Relaxed surfaces of Ge2SSe3 (P2)

Miller indices refer to the conventional cell with roughly a = 5.8 Å, b = 5.7 Å, c = 14.2 Å, beta = 90.2°. A slab's termination, or an adsorbate's site, needn't be the most stable one. Unless it was free, the lattice is the bulk crystal's, which may come from another functional.

A (010) slab (12 Ge, 6 S and 18 Se atoms), relaxed in r2SCAN with the first 14 atoms held:
36
Lattice="5.8483 0 0 -0.0856 14.2133 0 0 0 25.4056" pbc="T T F"
S 0 0 11.101
Se 2.881 7.107 11.229
Se 2.926 2.239 11.346
Se 0.006 4.789 11.341
Se 5.757 9.424 11.341
Se 2.837 11.974 11.346
Ge 4.384 3.522 12.703
Ge 1.379 10.691 12.703
Se -0.008 2.252 14.074
Se 2.937 4.801 14.083
Se 2.825 9.412 14.083
Se 5.771 11.961 14.074
S 2.924 0 14.305
S -0.043 7.107 14.3
Ge 3.556 2.929 7.09
Se 5.626 2.288 8.22
Se 2.966 4.945 8.178
Se 2.225 9.919 8.237
Se 0.486 11.459 8.241
S 5.745 7.172 8.558
S 2.859 14.2 8.567
Ge 4.403 1.133 9.841
Ge 4.394 5.911 9.825
Ge 1.351 8.322 9.842
Ge 1.377 13.041 9.836
Ge 4.404 1.157 15.569
Ge 4.4 5.884 15.581
Ge 1.342 8.294 15.575
Ge 1.38 13.065 15.593
S 0.063 0.067 16.851
Se 2.835 7.076 16.972
Se 3.534 2.759 17.173
Se 5.292 4.28 17.166
Se 0.094 9.461 17.171
Se 2.795 12.089 17.238
Ge 2.154 10.085 18.329

A (010) slab (12 Ge, 6 S and 18 Se atoms), relaxed in r2SCAN with the first 18 atoms held:
36
Lattice="5.8483 0 0 -0.0856 14.2133 0 0 0 24.0484" pbc="T T F"
Ge 4.383 1.134 9.829
Ge 4.398 5.924 9.836
Ge 1.365 8.289 9.836
Ge 1.379 13.079 9.829
S 0 0 11.101
Se 2.881 7.107 11.229
Se 2.926 2.239 11.346
Se 0.006 4.789 11.341
Se 5.757 9.424 11.341
Se 2.837 11.974 11.346
Ge 4.384 3.522 12.703
Ge 1.379 10.691 12.703
Se -0.008 2.252 14.074
Se 2.937 4.801 14.083
Se 2.825 9.412 14.083
Se 5.771 11.961 14.074
S 2.924 0 14.305
S -0.043 7.107 14.3
Ge 3.603 2.976 7.061
Ge 2.16 11.237 7.061
Se 5.629 2.301 8.235
Se 2.992 4.969 8.158
Se 2.771 9.245 8.158
Se 0.133 11.912 8.235
S 2.924 0 8.544
S -0.043 7.107 8.557
Ge 4.402 1.174 15.574
Ge 4.386 5.884 15.58
Ge 1.376 8.329 15.58
Ge 1.361 13.04 15.574
S 0 0 16.846
Se 2.881 7.107 16.974
Se 3.536 2.771 17.179
Se 5.3 4.284 17.16
Se 0.463 9.929 17.16
Se 2.227 11.442 17.179

A (100) slab (12 Ge, 6 S and 18 Se atoms), relaxed in r2SCAN with the first 12 atoms held:
36
Lattice="5.7528 0 0 0 14.2135 0 0 0 25.6657" pbc="T T F"
Ge 4.321 8.316 11.418
Ge 1.435 10.718 11.39
Ge 4.314 13.106 11.375
S 5.586 0.035 12.833
Se 2.807 2.288 12.827
Se 0.073 4.824 12.798
S 3.032 7.142 12.833
Se 2.807 11.996 12.839
Se 0.073 9.459 12.868
Ge 4.321 5.968 14.248
Ge 4.314 1.178 14.291
Ge 1.435 3.566 14.276
Se 2.858 2.084 6.92
Se 5.717 4.799 6.888
S 2.869 6.994 7.258
Ge 1.336 3.444 8.154
Ge 4.264 5.996 8.385
Ge 3.837 1.938 9.079
Se 0.305 1.91 9.67
Se 2.955 4.176 9.82
Se 2.777 9.389 9.948
Se 0.054 11.984 9.912
S 2.976 0.058 9.96
Se 5.712 7.035 9.96
S 3.047 14.119 15.647
Se 0.114 2.249 15.748
Se 2.824 4.853 15.724
Se 5.743 7.164 15.782
Se 5.678 11.423 15.848
Se 2.585 9.149 16.038
Ge 4.808 9.189 16.63
Ge 4.361 13.243 17.243
Ge 1.542 10.712 17.52
S 5.69 0.076 18.406
Se 0.021 9.391 18.792
Se 2.894 12.108 18.756

A (100) slab (12 Ge, 6 S and 18 Se atoms), relaxed in r2SCAN with the first 12 atoms held:
36
Lattice="5.7528 0 0 0 14.2135 0 0 0 25.5964" pbc="T T F"
Ge 4.314 1.143 11.332
Ge 1.435 3.531 11.317
Ge 4.321 5.933 11.289
S 3.037 0.018 12.798
Se 0.078 2.257 12.783
Se 2.815 4.819 12.756
Se 5.714 7.124 12.798
Se 2.815 9.43 12.84
Se 0.078 11.992 12.813
Ge 4.321 8.316 14.307
Ge 1.435 10.718 14.279
Ge 4.314 13.106 14.264
Se 2.898 9.238 6.9
Se 0.019 11.977 6.93
S 2.95 14.139 7.269
Ge 1.377 10.576 8.159
Ge 4.305 13.129 8.434
Ge 3.87 9.049 9.058
Se 0.34 9.01 9.637
Se 0.065 4.807 9.83
Se 2.994 11.28 9.835
Se 2.777 2.222 9.858
S 2.996 7.151 9.903
S 5.601 14.068 10.003
Se 5.434 4.425 15.437
S 5.397 0.096 15.745
Se 2.6 2.177 15.739
Se 0.098 9.425 15.748
Se 2.817 11.951 15.724
S 3.091 7.285 15.885
Ge 0.931 3.13 16.976
Ge 4.349 5.801 16.968
Ge 3.772 0.646 17.364
Se 2.179 4.986 18.394
Se 0.415 6.546 18.508
Se 5.38 2.226 18.636

A (001) slab (6 Ge, 3 S and 9 Se atoms), relaxed in r2SCAN with the first 6 atoms held:
18
Lattice="5.7528 0 0 0 5.8483 0 0 0 27.008" pbc="T T F"
Ge 1.435 4.384 11.606
Se 0.073 0.006 12.873
Se 2.815 2.937 12.885
Ge 4.321 4.398 14.008
Se 5.714 2.881 15.191
S 3.032 5.806 15.191
Ge 3.052 0.784 7.736
S 3.136 3.087 7.842
S 5.297 0.151 8.137
Ge 4.46 4.239 9.169
Se 0.188 2.826 10.337
Se 2.985 5.768 10.416
Ge 4.328 1.356 16.359
Se 2.959 2.689 17.709
Se 5.72 5.834 17.652
Ge 1.432 1.344 18.944
Se 0.679 3.355 20.32
Se 2.164 5.187 20.335

A (001) slab (12 Ge, 6 S and 18 Se atoms), relaxed in r2SCAN:
36
Lattice="5.8483 0 0 0 11.5056 0 0 0 28.1133" pbc="T T F"
Se 3.614 0.776 6.629
S 5.341 2.154 6.766
Ge 1.419 1.371 7.987
Se 0.178 11.137 9.039
Ge 2.802 6.457 9.127
Se 2.675 2.974 9.23
Se 0.232 5.941 9.188
Se 3.289 8.862 9.319
Ge 1.147 4.257 10.493
Ge 1.67 10.04 10.498
Se 2.864 5.591 11.677
Se 5.635 2.898 11.837
Se 0.167 8.723 11.779
Se 2.882 0.062 11.855
Ge 1.32 1.439 12.942
Ge 1.572 7.238 12.918
S 3.142 8.477 13.943
S 0.14 5.918 14.031
S 5.709 0.165 14.083
S 2.707 2.724 14.17
Ge 4.276 1.485 15.195
Ge 4.529 7.192 15.171
Se 5.682 2.97 16.335
Se 2.966 5.814 16.259
Se 0.213 8.651 16.276
Se 2.984 11.344 16.436
Ge 4.178 4.287 17.615
Ge 4.701 10.01 17.62
Se 2.56 3.109 18.794
Se 5.617 0.189 18.925
Se 3.173 8.726 18.883
Ge 3.046 0.705 18.987
Se 5.671 5.384 19.074
Ge 4.43 7.124 20.126
S 0.507 7.907 21.347
Se 2.234 6.529 21.485

A (010) slab (18 Ge, 9 S and 27 Se atoms), relaxed in r2SCAN with the first 20 atoms held:
54
Lattice="5.8483 0 0 -0.0856 14.2133 0 0 0 31.1584" pbc="T T F"
Ge 4.384 3.522 12.703
Ge 1.379 10.691 12.703
Se -0.008 2.252 14.074
Se 2.937 4.801 14.083
Se 2.825 9.412 14.083
Se 5.771 11.961 14.074
S 2.924 0 14.305
S -0.043 7.107 14.3
Ge 4.383 1.134 15.582
Ge 4.398 5.924 15.589
Ge 1.365 8.289 15.589
Ge 1.379 13.079 15.582
S 0 0 16.854
Se 2.881 7.107 16.982
Se 2.926 2.239 17.098
Se 0.006 4.789 17.093
Se 5.757 9.424 17.093
Se 2.837 11.974 17.098
Ge 4.384 3.522 18.456
Ge 1.379 10.691 18.456
Ge 3.598 2.861 7.132
Se 2.917 4.879 8.175
Se 2.172 9.884 8.237
Se 0.502 11.499 8.247
Se 5.691 2.291 8.268
S 5.653 7.19 8.531
S 2.961 14.163 8.571
Ge 4.301 5.929 9.8
Ge 1.213 8.359 9.835
Ge 1.494 12.994 9.837
Ge 4.501 1.082 9.868
S -0.002 14.1 11.098
Se 2.803 7.189 11.165
Se 2.98 2.182 11.34
Se 5.791 4.837 11.312
Se 5.675 9.445 11.424
Se 2.916 11.932 11.398
Se 0.085 2.276 19.74
Se 2.85 4.751 19.788
Se 2.767 9.347 19.843
Se -0.004 12.028 19.853
S 5.697 7.006 20.038
S 3.016 0.101 20.147
Ge 4.561 1.212 21.345
Ge 4.275 5.845 21.326
Ge 1.227 8.239 21.289
Ge 1.485 13.09 21.379
S 0.168 0.09 22.641
Se 2.714 7.036 22.711
Se 3.619 2.746 22.944
Se 5.303 4.35 22.902
Se 0.019 9.466 22.864
Se 2.849 12.013 22.995
Ge 2.102 10.01 24.033

A (010) slab (18 Ge, 9 S and 27 Se atoms), relaxed in r2SCAN with the first 26 atoms held:
54
Lattice="5.8483 0 0 -0.0856 14.2133 0 0 0 29.8012" pbc="T T F"
S 0 0 11.101
Se 2.881 7.107 11.229
Se 2.926 2.239 11.346
Se 0.006 4.789 11.341
Se 5.757 9.424 11.341
Se 2.837 11.974 11.346
Ge 4.384 3.522 12.703
Ge 1.379 10.691 12.703
Se -0.008 2.252 14.074
Se 2.937 4.801 14.083
Se 2.825 9.412 14.083
Se 5.771 11.961 14.074
S 2.924 0 14.305
S -0.043 7.107 14.3
Ge 4.383 1.134 15.582
Ge 4.398 5.924 15.589
Ge 1.365 8.289 15.589
Ge 1.379 13.079 15.582
S 0 0 16.854
Se 2.881 7.107 16.982
Se 2.926 2.239 17.098
Se 0.006 4.789 17.093
Se 5.757 9.424 17.093
Se 2.837 11.974 17.098
Ge 4.384 3.522 18.456
Ge 1.379 10.691 18.456
Ge 3.593 2.956 7.075
Ge 2.169 11.257 7.075
Se 5.64 2.303 8.234
Se 2.991 4.962 8.154
Se 2.771 9.251 8.154
Se 0.123 11.91 8.234
S 2.924 0 8.564
S -0.043 7.107 8.553
Ge 4.414 1.133 9.836
Ge 4.396 5.923 9.83
Ge 1.367 8.29 9.83
Ge 1.348 13.08 9.836
Se 0.021 2.202 19.755
Se 2.908 4.827 19.787
Se 2.855 9.387 19.787
Se 5.742 12.012 19.755
S 2.924 0 20.237
S -0.043 7.107 20.179
Ge 4.46 1.201 21.378
Ge 4.34 5.87 21.365
Ge 1.422 8.344 21.365
Ge 1.303 13.012 21.378
S 0 0 22.67
Se 2.881 7.107 22.782
Se 3.563 2.783 22.95
Se 5.323 4.304 22.905
Se 0.439 9.91 22.905
Se 2.2 11.43 22.95
